Relaxed surfaces of HgAl2S4 (P-42c)

Miller indices refer to the conventional cell with roughly a = 5.5 Å, c = 20.5 Å. A slab's termination, or an adsorbate's site, needn't be the most stable one. Unless it was free, the lattice is the bulk crystal's, which may come from another functional.

A (102) slab (16 Al, 8 Hg and 32 S atoms), relaxed in r2SCAN+rVV10 with the first 24 atoms held:
56
Lattice="5.5308 0 0 0 23.2425 0 0 0 22.7754" pbc="T T F"
S 4.012 16.388 9.468
S 1.324 22.143 9.522
S 4.323 4.618 9.742
S 1.484 10.445 9.663
Al 0 2.745 10.146
Hg 2.765 20.123 10.116
Al 2.765 8.652 10.198
Hg 0 14.517 10.227
S 4.207 0.972 10.643
S 1.519 6.798 10.567
S 4.047 12.517 10.784
S 1.207 18.271 10.841
S 1.207 3.432 11.934
S 4.047 9.185 11.991
S 4.207 20.73 12.132
S 1.519 14.905 12.208
Hg 0 7.185 12.548
Al 2.765 13.051 12.578
Al 0 18.957 12.63
Hg 2.765 1.58 12.659
S 4.323 17.084 13.034
S 1.484 11.257 13.112
S 4.012 5.315 13.308
S 1.324 22.802 13.253
S 0.937 5.965 6.921
S 3.905 11.927 7.017
S 3.969 0.029 7.165
S 1.314 17.47 7.207
Hg 5.207 10.213 8.007
Hg 2.592 4.761 8.074
S 4.305 19.751 8.102
S 1.411 13.864 8.187
Al 2.34 15.845 8.17
Al 5.129 21.81 8.225
S 1.322 2.292 8.406
S 4.009 7.983 8.442
Al 2.72 0.648 8.903
Al 0.02 6.392 8.873
Al 2.806 12.165 8.892
Al 0.003 18.016 8.908
Al 0.003 3.686 13.867
Al 2.806 9.538 13.883
Al 0.02 15.31 13.902
Al 2.72 21.055 13.872
S 4.009 13.719 14.334
S 1.322 19.411 14.369
Al 2.34 5.858 14.605
S 1.411 7.839 14.588
Al 5.129 23.135 14.55
S 4.305 1.952 14.673
Hg 2.592 16.942 14.701
Hg 5.207 11.49 14.769
S 1.314 4.232 15.568
S 3.969 21.673 15.61
S 3.905 9.776 15.758
S 0.937 15.737 15.854

A (102) slab (16 Al, 8 Hg and 32 S atoms), relaxed in r2SCAN+rVV10 with the first 28 atoms held:
56
Lattice="5.5308 0 0 0 23.2425 0 0 0 22.7754" pbc="T T F"
S 0.937 5.965 5.671
S 3.905 11.927 5.767
S 3.969 0.029 5.915
S 1.314 17.47 5.957
Hg 2.592 4.761 6.824
Hg 5.207 10.213 6.757
S 1.411 13.864 6.937
Al 2.34 15.845 6.92
S 4.305 19.751 6.852
Al 5.129 21.81 6.975
S 1.322 2.292 7.156
S 4.009 7.983 7.192
Al 0.02 6.392 7.623
Al 2.806 12.165 7.642
Al 2.72 0.648 7.653
Al 0.003 18.016 7.658
S 4.012 16.388 8.218
S 1.324 22.143 8.272
S 1.484 10.445 8.413
S 4.323 4.618 8.492
Al 0 2.745 8.896
Al 2.765 8.652 8.948
Hg 2.765 20.123 8.866
Hg 0 14.517 8.977
S 1.519 6.798 9.317
S 4.207 0.972 9.393
S 4.047 12.517 9.534
S 1.207 18.271 9.591
S 1.141 3.452 10.741
S 4 9.209 10.755
S 4.177 20.718 10.9
S 1.505 14.894 10.952
Hg 5.522 7.318 11.231
Al 2.811 13.097 11.348
Hg 2.761 1.679 11.365
Al 0.022 18.98 11.425
S 4.4 17.053 11.751
S 1.604 11.253 11.877
S 1.394 22.777 11.895
S 4.078 5.31 12.013
Al 2.73 21.057 12.643
Al 5.517 3.676 12.685
Al 2.832 9.508 12.697
Al 0.062 15.3 12.682
S 4.058 13.706 13.11
S 1.346 19.406 13.159
Al 5.185 23.096 13.192
Al 2.377 5.819 13.289
S 1.431 7.8 13.319
S 4.315 1.899 13.4
Hg 2.654 16.925 13.403
Hg 5.282 11.446 13.465
S 1.363 4.224 14.325
S 4.035 21.678 14.332
S 3.979 9.77 14.529
S 1.006 15.757 14.607

A (102) slab with CO added as an adsorbate (32 Al, 1 C, 16 Hg, 1 O and 64 S atoms), relaxed in r2SCAN+rVV10 with the first 56 atoms held:
114
Lattice="11.0616 0 0 0 23.2425 0 0 0 22.7754" pbc="T T F"
S 0.937 5.965 5.671
S 6.468 5.965 5.671
S 3.905 11.927 5.767
S 9.436 11.927 5.767
S 3.969 0.029 5.915
S 9.5 0.029 5.915
S 1.314 17.47 5.957
S 6.844 17.47 5.957
Hg 2.592 4.761 6.824
Hg 8.123 4.761 6.824
Hg 5.207 10.213 6.757
Hg 10.738 10.213 6.757
S 1.411 13.864 6.937
S 6.942 13.864 6.937
Al 2.34 15.845 6.92
Al 7.871 15.845 6.92
S 4.305 19.751 6.852
S 9.836 19.751 6.852
Al 5.129 21.81 6.975
Al 10.66 21.81 6.975
S 1.322 2.292 7.156
S 6.853 2.292 7.156
S 4.009 7.983 7.192
S 9.539 7.983 7.192
Al 0.02 6.392 7.623
Al 5.551 6.392 7.623
Al 2.806 12.165 7.642
Al 8.336 12.165 7.642
Al 2.72 0.648 7.653
Al 8.251 0.648 7.653
Al 0.003 18.016 7.658
Al 5.534 18.016 7.658
S 4.012 16.388 8.218
S 9.543 16.388 8.218
S 1.324 22.143 8.272
S 6.854 22.143 8.272
S 1.484 10.445 8.413
S 7.015 10.445 8.413
S 4.323 4.618 8.492
S 9.854 4.618 8.492
Al 0 2.745 8.896
Al 5.531 2.745 8.896
Al 2.765 8.652 8.948
Al 8.296 8.652 8.948
Hg 2.765 20.123 8.866
Hg 8.296 20.123 8.866
Hg 0 14.517 8.977
Hg 5.531 14.517 8.977
S 1.519 6.798 9.317
S 7.05 6.798 9.317
S 4.207 0.972 9.393
S 9.738 0.972 9.393
S 4.047 12.517 9.534
S 9.578 12.517 9.534
S 1.207 18.271 9.591
S 6.738 18.271 9.591
S 1.15 3.457 10.734
S 6.679 3.464 10.734
S 4.001 9.201 10.755
S 9.537 9.202 10.756
S 4.18 20.718 10.897
S 9.709 20.718 10.9
S 1.501 14.896 10.954
S 7.035 14.898 10.953
Hg 10.996 7.239 11.206
Hg 5.542 7.311 11.233
Al 2.812 13.101 11.347
Al 8.344 13.104 11.347
Hg 2.783 1.696 11.378
Hg 8.282 1.683 11.358
Al 0.024 18.98 11.426
Al 5.552 18.979 11.425
S 1.593 11.252 11.85
S 4.399 17.051 11.753
S 9.932 17.052 11.756
S 7.127 11.261 11.865
S 1.403 22.792 11.891
S 6.924 22.78 11.896
S 4.086 5.315 12.029
S 9.538 5.28 11.982
Al 2.734 21.068 12.638
Al 8.261 21.061 12.644
Al 5.566 3.715 12.699
Al 11.025 3.692 12.651
Al 2.814 9.505 12.678
Al 8.34 9.506 12.678
Al 0.059 15.296 12.689
Al 5.587 15.295 12.685
S 4.059 13.695 13.11
S 9.594 13.69 13.115
S 1.352 19.414 13.157
S 6.877 19.409 13.16
Al 5.191 23.12 13.198
Al 10.719 23.104 13.183
Al 2.369 5.825 13.275
S 1.408 7.797 13.29
S 6.946 7.815 13.304
S 4.346 1.932 13.403
S 9.848 1.904 13.389
Hg 10.825 11.421 13.45
Hg 2.651 16.928 13.402
Hg 8.18 16.929 13.402
Al 8.064 5.905 13.527
Hg 5.284 11.411 13.453
S 1.312 4.258 14.319
S 4.034 21.698 14.328
S 9.572 21.684 14.327
S 6.916 4.249 14.362
S 3.926 9.792 14.53
S 9.481 9.775 14.523
S 1.005 15.758 14.611
S 6.536 15.754 14.608
C 9.303 6.393 15.196
O 9.917 6.536 16.121

A (102) slab with CO added as an adsorbate (32 Al, 1 C, 16 Hg, 1 O and 64 S atoms), relaxed in r2SCAN+rVV10 with the first 56 atoms held:
114
Lattice="11.0616 0 0 0 23.2425 0 0 0 22.7754" pbc="T T F"
S 0.937 5.965 5.671
S 6.468 5.965 5.671
S 3.905 11.927 5.767
S 9.436 11.927 5.767
S 3.969 0.029 5.915
S 9.5 0.029 5.915
S 1.314 17.47 5.957
S 6.844 17.47 5.957
Hg 2.592 4.761 6.824
Hg 8.123 4.761 6.824
Hg 5.207 10.213 6.757
Hg 10.738 10.213 6.757
S 1.411 13.864 6.937
S 6.942 13.864 6.937
Al 2.34 15.845 6.92
Al 7.871 15.845 6.92
S 4.305 19.751 6.852
S 9.836 19.751 6.852
Al 5.129 21.81 6.975
Al 10.66 21.81 6.975
S 1.322 2.292 7.156
S 6.853 2.292 7.156
S 4.009 7.983 7.192
S 9.539 7.983 7.192
Al 0.02 6.392 7.623
Al 5.551 6.392 7.623
Al 2.806 12.165 7.642
Al 8.336 12.165 7.642
Al 2.72 0.648 7.653
Al 8.251 0.648 7.653
Al 0.003 18.016 7.658
Al 5.534 18.016 7.658
S 4.012 16.388 8.218
S 9.543 16.388 8.218
S 1.324 22.143 8.272
S 6.854 22.143 8.272
S 1.484 10.445 8.413
S 7.015 10.445 8.413
S 4.323 4.618 8.492
S 9.854 4.618 8.492
Al 0 2.745 8.896
Al 5.531 2.745 8.896
Al 2.765 8.652 8.948
Al 8.296 8.652 8.948
Hg 2.765 20.123 8.866
Hg 8.296 20.123 8.866
Hg 0 14.517 8.977
Hg 5.531 14.517 8.977
S 1.519 6.798 9.317
S 7.05 6.798 9.317
S 4.207 0.972 9.393
S 9.738 0.972 9.393
S 4.047 12.517 9.534
S 9.578 12.517 9.534
S 1.207 18.271 9.591
S 6.738 18.271 9.591
S 1.152 3.456 10.733
S 6.672 3.459 10.736
S 4.003 9.197 10.756
S 9.54 9.202 10.759
S 4.18 20.719 10.896
S 9.707 20.722 10.9
S 1.501 14.899 10.953
S 7.032 14.901 10.953
Hg 10.989 7.231 11.204
Hg 5.56 7.323 11.249
Al 2.814 13.106 11.346
Al 8.342 13.107 11.345
Hg 2.783 1.695 11.377
Hg 8.282 1.684 11.358
Al 0.021 18.984 11.423
Al 5.552 18.98 11.424
S 1.598 11.252 11.842
S 4.398 17.053 11.751
S 9.928 17.058 11.753
S 7.126 11.259 11.856
S 1.401 22.79 11.89
S 6.92 22.784 11.901
S 4.089 5.329 12.031
S 9.532 5.266 11.96
Al 2.735 21.07 12.639
Al 8.259 21.065 12.644
Al 5.556 3.716 12.699
Al 11.027 3.693 12.65
Al 2.813 9.504 12.675
Al 8.349 9.519 12.683
Al 0.054 15.302 12.685
Al 5.584 15.298 12.686
S 4.06 13.693 13.11
S 9.589 13.698 13.111
S 1.351 19.417 13.155
S 6.876 19.412 13.159
Al 5.187 23.125 13.203
Al 10.719 23.105 13.183
Al 2.368 5.832 13.275
S 1.4 7.802 13.287
S 6.978 7.81 13.316
S 4.335 1.933 13.405
S 9.85 1.905 13.388
Hg 5.285 11.405 13.448
Hg 10.844 11.436 13.44
Hg 2.645 16.935 13.396
Hg 8.177 16.933 13.401
Al 8.055 5.874 13.499
S 1.311 4.266 14.317
S 4.033 21.699 14.33
S 9.571 21.686 14.328
S 6.912 4.243 14.358
S 3.929 9.785 14.525
S 9.459 9.848 14.543
S 1.004 15.759 14.605
S 6.533 15.76 14.607
O 9.317 6.426 15.025
C 10.1 7.026 15.608

A (102) slab (32 Al, 16 Hg and 64 S atoms), relaxed in HSE06+D4 with the first 56 atoms held:
112
Lattice="11.0616 0 0 0 23.2425 0 0 0 22.7754" pbc="T T F"
S 0.937 5.965 5.671
S 6.468 5.965 5.671
S 3.905 11.927 5.767
S 9.436 11.927 5.767
S 3.969 0.029 5.915
S 9.5 0.029 5.915
S 1.314 17.47 5.957
S 6.844 17.47 5.957
Hg 2.592 4.761 6.824
Hg 8.123 4.761 6.824
Hg 5.207 10.213 6.757
Hg 10.738 10.213 6.757
S 1.411 13.864 6.937
S 6.942 13.864 6.937
Al 2.34 15.845 6.92
Al 7.871 15.845 6.92
S 4.305 19.751 6.852
S 9.836 19.751 6.852
Al 5.129 21.81 6.975
Al 10.66 21.81 6.975
S 1.322 2.292 7.156
S 6.853 2.292 7.156
S 4.009 7.983 7.192
S 9.539 7.983 7.192
Al 0.02 6.392 7.623
Al 5.551 6.392 7.623
Al 2.806 12.165 7.642
Al 8.336 12.165 7.642
Al 2.72 0.648 7.653
Al 8.251 0.648 7.653
Al 0.003 18.016 7.658
Al 5.534 18.016 7.658
S 4.012 16.388 8.218
S 9.543 16.388 8.218
S 1.324 22.143 8.272
S 6.854 22.143 8.272
S 1.484 10.445 8.413
S 7.015 10.445 8.413
S 4.323 4.618 8.492
S 9.854 4.618 8.492
Al 0 2.745 8.896
Al 5.531 2.745 8.896
Al 2.765 8.652 8.948
Al 8.296 8.652 8.948
Hg 2.765 20.123 8.866
Hg 8.296 20.123 8.866
Hg 0 14.517 8.977
Hg 5.531 14.517 8.977
S 1.519 6.798 9.317
S 7.05 6.798 9.317
S 4.207 0.972 9.393
S 9.738 0.972 9.393
S 4.047 12.517 9.534
S 9.578 12.517 9.534
S 1.207 18.271 9.591
S 6.738 18.271 9.591
S 1.158 3.464 10.712
S 6.689 3.464 10.712
S 4.013 9.224 10.726
S 9.544 9.224 10.726
S 1.506 14.91 10.919
S 7.037 14.91 10.919
S 4.181 20.736 10.865
S 9.712 20.736 10.865
Hg 5.515 7.334 11.201
Hg 11.046 7.334 11.201
Hg 2.747 1.68 11.329
Hg 8.277 1.68 11.329
Al 2.801 13.111 11.322
Al 8.332 13.111 11.322
Al 0.011 18.996 11.398
Al 5.541 18.996 11.398
S 4.39 17.073 11.711
S 9.921 17.073 11.711
S 1.598 11.268 11.836
S 7.128 11.268 11.836
S 1.39 22.788 11.83
S 6.921 22.788 11.83
S 4.085 5.322 11.948
S 9.616 5.322 11.948
Al 5.515 3.692 12.632
Al 11.046 3.692 12.632
Al 2.833 9.529 12.648
Al 8.364 9.529 12.648
Al 0.057 15.323 12.632
Al 5.588 15.323 12.632
Al 2.723 21.079 12.589
Al 8.253 21.079 12.589
S 4.061 13.727 13.066
S 9.591 13.727 13.066
S 1.342 19.433 13.117
S 6.873 19.433 13.117
Al 5.18 23.111 13.116
Al 10.711 23.111 13.116
Al 2.382 5.83 13.216
Al 7.913 5.83 13.216
S 4.314 1.912 13.333
S 9.845 1.912 13.333
S 1.443 7.811 13.256
S 6.973 7.811 13.256
Hg 2.641 16.972 13.35
Hg 8.172 16.972 13.35
Hg 5.276 11.484 13.409
Hg 10.807 11.484 13.409
S 1.37 4.24 14.26
S 6.901 4.24 14.26
S 4.035 21.7 14.266
S 9.566 21.7 14.266
S 3.989 9.795 14.466
S 9.52 9.795 14.466
S 1.006 15.786 14.545
S 6.536 15.786 14.545

A (102) slab with CO added as an adsorbate (32 Al, 1 C, 16 Hg, 1 O and 64 S atoms), relaxed in HSE06+D4 with the first 56 atoms held:
114
Lattice="11.0616 0 0 0 23.2425 0 0 0 22.7754" pbc="T T F"
S 0.937 5.965 5.671
S 6.468 5.965 5.671
S 3.905 11.927 5.767
S 9.436 11.927 5.767
S 3.969 0.029 5.915
S 9.5 0.029 5.915
S 1.314 17.47 5.957
S 6.844 17.47 5.957
Hg 2.592 4.761 6.824
Hg 8.123 4.761 6.824
Hg 5.207 10.213 6.757
Hg 10.738 10.213 6.757
S 1.411 13.864 6.937
S 6.942 13.864 6.937
Al 2.34 15.845 6.92
Al 7.871 15.845 6.92
S 4.305 19.751 6.852
S 9.836 19.751 6.852
Al 5.129 21.81 6.975
Al 10.66 21.81 6.975
S 1.322 2.292 7.156
S 6.853 2.292 7.156
S 4.009 7.983 7.192
S 9.539 7.983 7.192
Al 0.02 6.392 7.623
Al 5.551 6.392 7.623
Al 2.806 12.165 7.642
Al 8.336 12.165 7.642
Al 2.72 0.648 7.653
Al 8.251 0.648 7.653
Al 0.003 18.016 7.658
Al 5.534 18.016 7.658
S 4.012 16.388 8.218
S 9.543 16.388 8.218
S 1.324 22.143 8.272
S 6.854 22.143 8.272
S 1.484 10.445 8.413
S 7.015 10.445 8.413
S 4.323 4.618 8.492
S 9.854 4.618 8.492
Al 0 2.745 8.896
Al 5.531 2.745 8.896
Al 2.765 8.652 8.948
Al 8.296 8.652 8.948
Hg 2.765 20.123 8.866
Hg 8.296 20.123 8.866
Hg 0 14.517 8.977
Hg 5.531 14.517 8.977
S 1.519 6.798 9.317
S 7.05 6.798 9.317
S 4.207 0.972 9.393
S 9.738 0.972 9.393
S 4.047 12.517 9.534
S 9.578 12.517 9.534
S 1.207 18.271 9.591
S 6.738 18.271 9.591
S 1.166 3.468 10.705
S 6.694 3.472 10.705
S 4.015 9.214 10.726
S 9.549 9.215 10.727
S 1.504 14.911 10.921
S 7.037 14.914 10.92
S 4.184 20.735 10.862
S 9.713 20.736 10.865
Hg 5.532 7.323 11.206
Hg 10.991 7.258 11.181
Hg 2.769 1.697 11.343
Hg 8.267 1.682 11.323
Al 2.802 13.115 11.321
Al 8.334 13.118 11.322
Al 0.012 18.996 11.399
Al 5.541 18.995 11.398
S 4.39 17.071 11.714
S 9.922 17.072 11.717
S 1.589 11.267 11.81
S 7.123 11.274 11.825
S 1.399 22.802 11.825
S 6.918 22.788 11.83
S 9.546 5.294 11.92
S 4.092 5.324 11.964
Al 5.562 3.728 12.647
Al 11.023 3.708 12.599
Al 2.817 9.525 12.628
Al 8.343 9.527 12.631
Al 0.055 15.319 12.638
Al 5.583 15.318 12.635
Al 2.726 21.088 12.584
Al 8.254 21.081 12.589
S 4.061 13.718 13.066
S 9.596 13.714 13.071
S 1.348 19.44 13.115
S 6.874 19.435 13.118
Al 5.185 23.132 13.122
Al 10.713 23.118 13.104
Al 2.373 5.834 13.201
S 1.421 7.807 13.228
S 6.96 7.826 13.244
S 4.344 1.942 13.336
S 9.847 1.917 13.321
Hg 2.639 16.975 13.349
Hg 8.168 16.975 13.349
Hg 5.277 11.451 13.397
Hg 10.819 11.461 13.394
Al 8.063 5.912 13.451
S 1.315 4.277 14.255
S 6.919 4.263 14.298
S 4.033 21.719 14.263
S 9.571 21.708 14.26
S 3.939 9.814 14.466
S 9.494 9.801 14.46
S 1.006 15.787 14.548
S 6.536 15.782 14.546
C 9.305 6.396 15.134
O 9.914 6.546 16.053
